Relaxed structures from a DFT study of the aqueous equilibrium [Ti(OH)4(H2O)2] + C6H9NO6 ⇌ [Ti(C6H6NO6)(OH)(H2O)] + 4 H2O; ligand, in any protonation state: nitrilotriacetate

They can include metastable forms and fragments. Learned potentials proposed many of the starting structures.

A dissolved species (6 C, 9 H, 1 N, 8 O and 1 Ti atoms, singlet), relaxed in B3LYP-D4 in a continuum of water:
25
pbc="F F F"
Ti -0.732 -0.172 1.314
N 0.297 0.017 -0.782
C 1.698 -0.395 -0.565
C 1.788 -1.407 0.568
O 0.787 -1.356 1.418
O 2.735 -2.167 0.698
C -0.423 -0.905 -1.697
C -1.584 -1.634 -1.04
O -1.766 -1.387 0.231
O -2.288 -2.404 -1.679
C 0.134 1.433 -1.17
C -1.124 2.021 -0.547
O -1.678 3.014 -0.991
O -1.531 1.398 0.538
H 2.163 -0.798 -1.476
H 2.288 0.475 -0.242
H 0.263 -1.671 -2.087
H -0.818 -0.359 -2.565
H 0.12 1.57 -2.261
H 0.972 2.02 -0.767
O -1.625 -0.486 2.822
O 0.67 1.241 2.028
H -2.084 -1.171 3.331
H 0.384 2.142 2.256
H 1.354 0.978 2.666

A dissolved species (6 C, 11 H, 1 N, 9 O and 1 Ti atoms, singlet), relaxed in B3LYP-D4 in a continuum of water:
28
pbc="F F F"
Ti -0.38 -1.016 0.385
N 0.575 0.921 -0.422
C 1.524 1.403 0.602
C 0.954 1.115 1.978
O 0.086 0.154 1.989
O 1.32 1.724 2.982
C -0.527 1.902 -0.646
C -1.909 1.384 -0.273
O -1.95 0.176 0.192
O -2.897 2.1 -0.42
C 1.244 0.563 -1.689
C 0.397 -0.463 -2.415
O 0.486 -0.658 -3.625
O -0.39 -1.133 -1.629
H 1.756 2.471 0.478
H 2.463 0.836 0.52
H -0.558 2.201 -1.703
H -0.344 2.815 -0.062
H 2.206 0.081 -1.465
H 1.435 1.445 -2.318
O 1.251 -1.76 0.521
O -1.401 -2.828 -0.167
O -1.355 -1.845 2.122
H 2.13 -1.531 0.857
H -1.313 -3.628 0.378
H -1.216 -3.08 -1.087
H -1.305 -1.217 2.864
H -2.282 -2.132 2.054

A dissolved species (6 C, 9 H, 1 N, 8 O and 1 Ti atoms, singlet), relaxed in B3LYP-D4 in a continuum of water:
25
pbc="F F F"
Ti -1.16 0.869 -0.817
N 0.347 -0.66 0.093
C 1.201 -0.021 1.119
C 0.847 1.423 1.33
O -0.039 1.982 0.685
O 1.555 2.031 2.244
C -0.523 -1.701 0.678
C -1.762 -1.049 1.284
O -2.062 0.109 0.767
O -2.426 -1.602 2.154
C 1.138 -1.095 -1.077
C 1.376 0.095 -2.001
O 2.299 0.117 -2.808
O 0.495 1.049 -1.88
H 2.264 -0.063 0.834
H 1.119 -0.537 2.087
H 0.001 -2.316 1.424
H -0.879 -2.363 -0.125
H 2.09 -1.564 -0.79
H 0.553 -1.828 -1.653
O -1.93 -0.292 -1.958
O -2.031 2.419 -1.14
H 1.289 2.968 2.332
H -1.877 -1.255 -2.064
H -1.888 3.282 -0.718

A dissolved species (6 C, 11 H, 1 N, 9 O and 1 Ti atoms, singlet), relaxed in B3LYP-D4 in a continuum of water:
28
pbc="F F F"
Ti 1.311 -1.162 -0.83
N -0.534 0.182 -0.053
C -1.143 0.624 -1.324
C -1.05 -0.476 -2.371
O -0.118 -1.365 -2.156
O -1.784 -0.493 -3.353
C -1.415 -0.731 0.712
C -0.697 -1.991 1.168
O 0.411 -2.26 0.546
O -1.183 -2.715 2.034
C -0.035 1.289 0.772
C -1.077 2.293 1.234
O -0.506 3.27 1.94
O -2.269 2.242 1.008
H -2.189 0.937 -1.206
H -0.572 1.481 -1.713
H -2.247 -1.066 0.075
H -1.865 -0.239 1.583
H 0.732 1.848 0.219
H 0.457 0.883 1.667
O 2.08 0.307 -1.551
O 2.404 -0.616 0.914
O 2.343 -2.516 -1.449
H -1.183 3.91 2.233
H 2.239 1.219 -1.266
H 2.484 -1.242 1.652
H 3.251 -0.151 0.825
H 2.155 -3.459 -1.312

A dissolved species with 12 outer waters (6 C, 33 H, 1 N, 20 O and 1 Ti atoms, singlet), relaxed in B3LYP-D4 in a continuum of water:
61
pbc="F F F"
Ti -0.728 -1.421 -0.704
N 0.248 -0.858 -2.774
C 1.678 -1.172 -2.613
C 1.872 -2.308 -1.623
O 0.884 -2.53 -0.812
O 2.932 -2.938 -1.564
C -0.407 -1.707 -3.799
C -1.468 -2.644 -3.239
O -1.668 -2.578 -1.952
O -2.084 -3.404 -3.977
C -0.048 0.573 -2.957
C -1.361 0.942 -2.286
O -1.982 1.956 -2.61
O -1.746 0.147 -1.332
H 2.168 -1.414 -3.568
H 2.2 -0.307 -2.18
H 0.338 -2.326 -4.32
H -0.89 -1.082 -4.565
H -0.069 0.868 -4.016
H 0.723 1.176 -2.457
O -1.526 -1.888 0.78
O 0.548 -0.042 0.052
H -1.664 -1.79 1.778
H 0.184 0.831 0.423
H 1.271 -0.365 0.69
O 2.346 -0.799 1.759
H 2.732 -1.689 1.578
H 1.834 -0.892 2.596
O 3.421 -3.288 1.177
H 4.377 -3.326 1.328
H 3.317 -3.309 0.2
O -2.672 0.982 3.476
H -1.791 1.391 3.642
H -2.88 1.209 2.542
O -1.796 -1.522 3.325
H -2.214 -0.615 3.427
H -2.358 -2.146 3.809
O -3.977 3.257 -1.156
H -3.687 4.178 -1.073
H -3.294 2.826 -1.719
O 0.774 -0.843 4.017
H 1.078 -1.231 4.851
H -0.126 -1.216 3.853
O 5.028 -2.475 -3.361
H 4.28 -2.6 -2.737
H 5.203 -1.523 -3.344
O -3.081 1.509 0.781
H -3.502 2.222 0.246
H -2.762 0.877 0.106
O -0.364 2.173 1.061
H -1.339 2.064 0.991
H -0.18 2.099 2.03
O -1.069 3.688 -4.616
H -1.358 3.067 -3.912
H -0.193 3.986 -4.33
O -0.032 1.802 3.752
H 0.384 2.453 4.364
H 0.369 0.925 3.946
O 1.083 3.716 5.408
H 1.011 3.506 6.353
H 2.036 3.827 5.258

A dissolved species with 12 outer waters (6 C, 33 H, 1 N, 20 O and 1 Ti atoms, singlet), relaxed in B3LYP-D4 in a continuum of water:
61
pbc="F F F"
Ti 0.063 -0.139 -0.205
N 1.035 -0.041 -2.354
C 2.224 -0.912 -2.279
C 2.025 -2.002 -1.234
O 1.08 -1.748 -0.366
O 2.72 -3.008 -1.174
C 0.018 -0.541 -3.309
C -1.254 -1.048 -2.649
O -1.332 -0.916 -1.358
O -2.153 -1.549 -3.323
C 1.33 1.391 -2.551
C 0.322 2.25 -1.803
O 0.157 3.437 -2.054
O -0.311 1.635 -0.834
H 2.48 -1.362 -3.249
H 3.089 -0.324 -1.942
H 0.425 -1.358 -3.921
H -0.278 0.257 -4.006
H 1.357 1.676 -3.612
H 2.31 1.628 -2.113
O -0.783 -0.416 1.371
O 1.788 0.672 0.486
H -0.745 -1.326 1.803
H 1.709 1.58 0.925
H 2.348 0.078 1.084
O 2.168 -3.442 1.84
H 1.197 -3.318 1.941
H 2.302 -3.529 0.878
O -0.605 -2.922 2.17
H -1.212 -3.212 1.432
H -1.022 -3.218 2.993
O -0.449 1.626 3.242
H -0.551 0.817 2.692
H -0.478 1.336 4.166
O 3.214 -0.902 2.008
H 3.204 -0.62 2.935
H 2.83 -1.817 2.006
O 3.844 3.879 2.815
H 2.998 3.547 2.434
H 4.534 3.448 2.29
O 1.468 2.93 1.769
H 0.901 3.581 1.278
H 0.859 2.54 2.439
O -3.465 0.388 1.339
H -2.518 0.125 1.382
H -3.714 0.558 2.26
O -2.211 -3.33 0.047
H -1.849 -2.612 -0.505
H -3.092 -2.974 0.32
O -4.578 -2.085 0.724
H -5.006 -2.412 1.53
H -4.238 -1.188 0.961
O -0.314 4.602 0.511
H -0.272 4.298 -0.419
H -1.092 4.133 0.895
O -1.868 -1.891 -6.084
H -1.954 -1.782 -5.11
H -1.862 -2.85 -6.221
O -2.301 3.194 1.859
H -1.695 2.694 2.45
H -2.795 2.491 1.4

A dissolved species with 12 outer waters (6 C, 33 H, 1 N, 20 O and 1 Ti atoms, singlet), relaxed in B3LYP-D4 in a continuum of water:
61
pbc="F F F"
Ti 0.616 -0.057 -0.266
N 1.995 -1.802 0.596
C 3.109 -1.232 1.387
C 2.943 0.249 1.605
O 2.061 0.874 0.999
O 3.763 0.82 2.42
C 1.082 -2.615 1.421
C -0.029 -1.763 2.02
O -0.242 -0.628 1.416
O -0.69 -2.159 2.977
C 2.475 -2.459 -0.634
C 2.7 -1.424 -1.729
O 3.381 -1.677 -2.723
O 2.081 -0.294 -1.56
H 4.067 -1.368 0.861
H 3.211 -1.731 2.361
H 1.609 -3.155 2.221
H 0.582 -3.36 0.788
H 3.39 -3.049 -0.471
H 1.697 -3.139 -1.01
O -0.483 -1.105 -1.25
O 0.056 1.638 -0.526
H 3.547 1.849 2.489
H -0.411 -1.173 -2.262
H -0.727 1.944 -1.067
O -1.213 3.476 3.066
H -1.619 2.609 2.811
H -0.895 3.346 3.973
O -0.457 -1.194 -3.848
H 0.391 -0.867 -4.232
H -1.13 -0.493 -4.005
O -2.095 2.466 -1.863
H -2.788 2.209 -1.189
H -2.157 3.428 -1.966
O -3.82 1.43 -0.094
H -3.736 0.557 -0.547
H -3.318 1.323 0.749
O -2.292 1.12 2.202
H -1.54 0.575 1.884
H -2.682 0.546 2.903
O 0.859 3.719 1.251
H 0.652 2.998 0.615
H 0.134 3.661 1.92
O 2.014 -0.403 -4.828
H 2.613 -0.814 -4.165
H 2.229 -0.839 -5.666
O -2.532 0.633 -3.855
H -3.038 0.974 -4.608
H -2.378 1.402 -3.255
O -3.309 -0.864 -1.567
H -2.373 -0.988 -1.306
H -3.23 -0.438 -2.447
O -2.955 -0.881 3.98
H -2.143 -1.344 3.667
H -2.791 -0.694 4.917
O 3.203 3.281 2.523
H 3.082 3.601 3.431
H 2.327 3.432 2.062
O -1.438 -3.677 -0.638
H -1.075 -2.783 -0.817
H -2.281 -3.691 -1.117

A dissolved species with 12 outer waters (6 C, 33 H, 1 N, 20 O and 1 Ti atoms, singlet), relaxed in B3LYP-D4 in a continuum of water:
61
pbc="F F F"
Ti 0.088 -0.185 -1.018
N 1.657 -1.847 -0.451
C 2.708 -1.288 0.438
C 2.524 0.189 0.666
O 1.591 0.791 0.114
O 3.359 0.786 1.444
C 0.839 -2.86 0.246
C -0.226 -2.17 1.08
O -0.486 -0.949 0.74
O -0.826 -2.757 1.986
C 2.197 -2.292 -1.752
C 2.23 -1.139 -2.747
O 2.959 -1.143 -3.728
O 1.378 -0.176 -2.487
H 3.71 -1.445 0.011
H 2.7 -1.789 1.417
H 1.442 -3.536 0.87
H 0.303 -3.47 -0.496
H 3.193 -2.746 -1.66
H 1.521 -3.044 -2.185
O -1.133 -1.197 -1.89
O -0.699 1.447 -0.963
H 3.103 1.822 1.501
H -2.068 -1.253 -1.522
H -0.406 2.119 -0.28
O 2.138 2.517 -2.987
H 1.291 2.978 -3.085
H 1.892 1.58 -2.844
O -3.574 -1.097 -0.817
H -3.54 -1.391 0.123
H -3.635 -0.118 -0.761
O -3.426 -1.764 1.895
H -2.532 -2.147 2.053
H -4.057 -2.409 2.252
O -0.123 3.1 1.091
H -0.314 2.384 1.753
H -0.961 3.616 1.057
O -3.385 1.742 -0.702
H -2.419 1.629 -0.89
H -3.765 2.081 -1.527
O -0.706 1.031 2.755
H -0.56 0.306 2.115
H -1.687 1.036 2.864
O 2.724 3.216 1.456
H 3.046 3.486 0.552
H 1.743 3.261 1.388
O -0.571 -2.365 -4.34
H -0.77 -1.942 -3.474
H 0.11 -1.8 -4.734
O -0.173 -5.374 2.728
H -0.371 -4.446 2.47
H 0.428 -5.294 3.483
O -2.755 4.012 0.898
H -2.965 4.809 0.389
H -3.068 3.264 0.34
O -3.465 0.839 2.822
H -3.521 -0.108 2.548
H -3.868 0.87 3.703
O 3.589 3.806 -1.036
H 4.511 3.532 -1.159
H 3.078 3.3 -1.717

A dissolved species with 12 outer waters (6 C, 35 H, 1 N, 21 O and 1 Ti atoms, singlet), relaxed in B3LYP-D4 in a continuum of water:
64
pbc="F F F"
Ti 1.26 -0.18 0.277
N 1.992 1.695 -0.921
C 2.559 2.638 0.061
C 1.705 2.601 1.309
O 1.028 1.521 1.452
O 1.698 3.54 2.119
C 0.802 2.276 -1.6
C -0.528 1.732 -1.104
O -0.487 0.57 -0.537
O -1.569 2.358 -1.321
C 2.997 1.232 -1.896
C 2.599 -0.147 -2.377
O 3.015 -0.617 -3.441
O 1.828 -0.788 -1.568
H 2.639 3.658 -0.343
H 3.565 2.299 0.349
H 0.831 2.028 -2.672
H 0.805 3.372 -1.524
H 3.968 1.125 -1.391
H 3.12 1.932 -2.735
O 2.868 -0.415 0.975
O 0.502 -2.078 0.006
O 0.3 -0.809 2.11
H 3.282 -0.013 1.803
H -0.066 -2.582 0.652
H 0.343 -2.472 -0.9
H 0.595 -0.314 2.921
H -0.68 -0.71 2.047
O -1.767 -1.034 -2.622
H -2.739 -0.977 -2.464
H -1.367 -0.556 -1.872
O 1.919 -3.091 -4.027
H 1.695 -3.08 -4.97
H 2.327 -2.209 -3.848
O -2.325 -0.378 1.306
H -2.68 -1.24 1.042
H -1.803 -0.071 0.531
O -1.33 -5.203 -0.811
H -0.945 -4.546 -1.442
H -2.231 -5.364 -1.128
O -4.459 -0.651 -2.137
H -4.357 0.079 -1.477
H -4.898 -1.367 -1.654
O 1.246 0.39 4.331
H 0.904 1.316 4.469
H 1.108 -0.079 5.168
O 3.731 0.646 3.203
H 4.396 0.116 3.668
H 2.896 0.542 3.725
O 0.472 2.965 4.486
H -0.485 3.084 4.383
H 0.86 3.224 3.611
O -1.019 -3.709 1.456
H -1.244 -4.297 0.69
H -1.863 -3.338 1.752
O -5.665 3.43 0.397
H -5.112 4.145 0.745
H -5.027 2.716 0.157
O -3.948 1.383 -0.332
H -3.105 1.74 -0.708
H -3.647 0.848 0.429
O -0.199 -3.208 -2.296
H 0.525 -3.19 -2.971
H -0.836 -2.49 -2.539

A dissolved species with 12 outer waters (6 C, 35 H, 1 N, 21 O and 1 Ti atoms, singlet), relaxed in B3LYP-D4 in a continuum of water:
64
pbc="F F F"
Ti 0.139 0.784 -0.029
N 1.426 2.648 -0.653
C 2.484 2.798 0.365
C 1.921 2.448 1.725
O 0.853 1.736 1.692
O 2.492 2.798 2.767
C 0.515 3.83 -0.669
C -0.926 3.508 -0.303
O -1.199 2.274 -0.082
O -1.765 4.415 -0.238
C 1.977 2.365 -1.99
C 0.978 1.539 -2.769
O 0.98 1.5 -4.003
O 0.166 0.858 -2.032
H 2.922 3.807 0.362
H 3.287 2.076 0.161
H 0.506 4.287 -1.669
H 0.878 4.599 0.028
H 2.879 1.744 -1.886
H 2.251 3.281 -2.533
O 1.583 -0.271 0.118
O -1.171 -0.71 -0.635
O -1.029 0.172 1.696
H 2.05 -0.545 0.965
H -1.111 -1.566 -0.124
H -1.138 -1.003 -1.601
H -0.78 0.801 2.395
H -2.032 0.27 1.574
O -0.76 -3.139 0.419
H 0.123 -3.201 -0.031
H -0.55 -3.001 1.369
O 3.662 -3.423 1.073
H 3.556 -4.214 1.624
H 3.359 -2.675 1.64
O -3.359 -3.447 -2.911
H -4.174 -2.945 -2.76
H -3.188 -3.92 -2.057
O 1.658 -2.935 -0.819
H 1.63 -1.964 -0.684
H 2.37 -3.225 -0.203
O -0.981 -0.048 -5.163
H -0.292 0.541 -4.767
H -1.761 0.518 -5.269
O -2.703 -4.76 -0.598
H -3.416 -4.841 0.053
H -2.011 -4.205 -0.159
O -3.602 0.543 1.437
H -3.974 0.018 0.712
H -3.764 1.488 1.181
O -1.162 -1.779 -3.016
H -1.97 -2.344 -3.058
H -1.182 -1.188 -3.805
O -4.088 3.162 0.754
H -4.424 3.698 1.488
H -3.294 3.645 0.423
O 2.546 -1.262 2.366
H 1.675 -1.607 2.675
H 2.842 -0.624 3.062
O 3.28 0.586 4.247
H 2.942 1.416 3.841
H 2.765 0.477 5.061
O -0.025 -2.139 2.888
H -0.48 -1.323 2.58
H -0.381 -2.328 3.77

A dissolved species with 12 outer waters (6 C, 35 H, 1 N, 21 O and 1 Ti atoms, singlet), relaxed in B3LYP-D4 in a continuum of water:
64
pbc="F F F"
Ti -0.085 -0.609 0.016
N -0.025 -2.173 1.78
C 0.071 -3.507 1.158
C -0.77 -3.511 -0.1
O -1.029 -2.345 -0.573
O -1.142 -4.57 -0.624
C -1.299 -2.026 2.534
C -2.044 -0.731 2.246
O -1.705 -0.119 1.166
O -2.946 -0.36 3.005
C 1.147 -1.867 2.617
C 1.434 -0.385 2.575
O 2.148 0.156 3.431
O 0.935 0.234 1.565
H 1.11 -3.691 0.852
H -0.233 -4.311 1.845
H -1.125 -2.117 3.615
H -1.99 -2.834 2.252
H 1.025 -2.22 3.651
H 2.034 -2.361 2.194
O 1.452 -1.259 -0.667
O 0.314 1.357 -0.565
O -1.285 -0.161 -1.607
H 1.476 -1.42 -1.664
H 0.95 1.957 -0.078
H 0.522 1.446 -1.53
H -1.411 -0.79 -2.369
H -1.666 0.74 -1.809
O 3.397 2.47 -1.811
H 2.893 2.974 -1.142
H 3.63 1.639 -1.325
O 1.411 -1.346 -3.312
H 0.482 -1.594 -3.52
H 1.409 -0.362 -3.364
O -1.329 -1.811 -3.695
H -1.695 -2.722 -3.527
H -1.733 -1.503 -4.521
O -2.461 2.204 -1.919
H -2.478 2.455 -0.962
H -1.901 2.872 -2.345
O 3.696 1.895 2.035
H 4.451 2.255 2.523
H 3.176 1.356 2.68
O -2.28 -4.255 -3.086
H -1.929 -4.964 -3.646
H -1.877 -4.405 -2.192
O -0.351 4.221 1.78
H -0.595 5.131 1.553
H -1.091 3.661 1.436
O -2.342 2.575 0.81
H -2.019 1.654 0.933
H -3.167 2.572 1.349
O 3.843 0.225 -0.263
H 3.001 -0.278 -0.312
H 3.809 0.723 0.582
O 1.856 3.223 0.498
H 1.138 3.669 1.01
H 2.502 2.864 1.15
O 1.265 1.441 -3.095
H 0.92 2.017 -3.793
H 2.1 1.872 -2.765
O -4.413 1.951 2.534
H -3.934 1.1 2.686
H -5.249 1.697 2.114

A dissolved species with 12 outer waters (6 C, 35 H, 1 N, 21 O and 1 Ti atoms, singlet), relaxed in B3LYP-D4 in a continuum of water:
64
pbc="F F F"
Ti 0.456 -0.179 0.386
N 0.662 -2.017 1.846
C 0.794 -3.195 0.969
C -0.176 -3.028 -0.184
O -0.481 -1.806 -0.446
O -0.618 -3.997 -0.813
C -0.585 -2.098 2.659
C -1.609 -1.03 2.308
O -1.174 -0.055 1.588
O -2.769 -1.104 2.726
C 1.849 -1.77 2.683
C 1.959 -0.277 2.927
O 2.478 0.21 3.932
O 1.484 0.439 1.959
H 1.808 -3.221 0.546
H 0.615 -4.137 1.508
H -0.348 -1.963 3.724
H -1.049 -3.089 2.558
H 1.821 -2.334 3.626
H 2.752 -2.065 2.128
O 1.917 -0.697 -0.536
O 0.857 1.881 0.04
O -0.921 0.577 -1.024
H 1.912 -1.228 -1.386
H 1.597 2.275 0.56
H 1.049 2.124 -0.904
H -1.701 -0.013 -1.264
H -1.333 1.431 -0.719
O -2.257 2.607 0.126
H -2.47 3.461 -0.279
H -1.788 2.812 0.969
O 0.204 0.34 -3.543
H -0.117 0.429 -2.618
H -0.643 0.284 -4.042
O -1.053 2.598 2.651
H -1.068 1.641 2.46
H -0.12 2.783 2.906
O -3.143 -0.639 -1.72
H -3.155 -1.629 -1.737
H -3.645 -0.348 -0.922
O -4.145 0.492 0.614
H -3.753 -0.002 1.362
H -3.559 1.271 0.504
O 1.646 3.019 3.505
H 1.891 2.125 3.819
H 2.159 3.094 2.676
O -3.069 -3.366 -1.92
H -2.165 -3.621 -1.613
H -3.094 -3.607 -2.859
O 3.16 3.021 1.046
H 3.561 2.418 0.369
H 3.259 3.913 0.68
O 3.841 1.294 -0.988
H 3.282 1.765 -1.639
H 3.271 0.532 -0.738
O 1.68 2.444 -2.488
H 1.554 3.337 -2.842
H 1.197 1.84 -3.095
O 1.719 -1.868 -2.911
H 1.18 -1.129 -3.288
H 2.541 -1.875 -3.424
O -2.458 0.093 -4.349
H -2.796 -0.079 -3.442
H -2.894 0.913 -4.627
